Relaxed surfaces of Pr2IClO8B4 (P-1)

Miller indices refer to the conventional cell with roughly a = 4.2 Å, b = 6.6 Å, c = 17.9 Å, alpha = 82.1°, beta = 89.0°, gamma = 72.0°. A slab's termination, or an adsorbate's site, needn't be the most stable one. Unless it was free, the lattice is the bulk crystal's, which may come from another functional.

A (001) slab (8 B, 2 Cl, 2 I, 16 O and 4 Pr atoms), relaxed in r2SCAN+rVV10 with the first 16 atoms held:
32
Lattice="4.2178 0 0 2.0395 6.2891 0 0 0 31.4481" pbc="T T F"
O 1.286 0.82 12.392
B 2.916 5.944 12.917
O 3.658 4.804 13.141
O 5.768 5.832 13.198
B 5.035 4.653 13.287
O 1.244 3.408 13.414
Pr 3.278 2.135 13.511
Cl 1.315 0.939 15.4
Cl 3.376 3.591 16.048
Pr 1.414 2.395 17.937
O 3.448 1.122 18.034
O 5.18 4.987 18.25
B 5.914 6.166 18.161
O 3.072 6.016 18.307
B 3.815 4.875 18.531
O 3.405 3.711 19.056
I 3.372 2.139 7.664
Pr 1.313 1.228 10
O 5.372 6.21 10.144
O 2.976 4.815 10.195
B 5.808 4.966 10.185
O 5.08 3.788 10.297
B 3.704 3.685 10.513
O 3.27 2.554 11.092
O 1.421 1.976 20.356
B 0.988 0.845 20.935
O 3.829 0.742 21.151
O 5.577 4.609 21.304
B 5.14 5.853 21.263
O 3.755 6.004 21.253
Pr 3.378 3.302 21.448
I 1.32 2.391 23.784
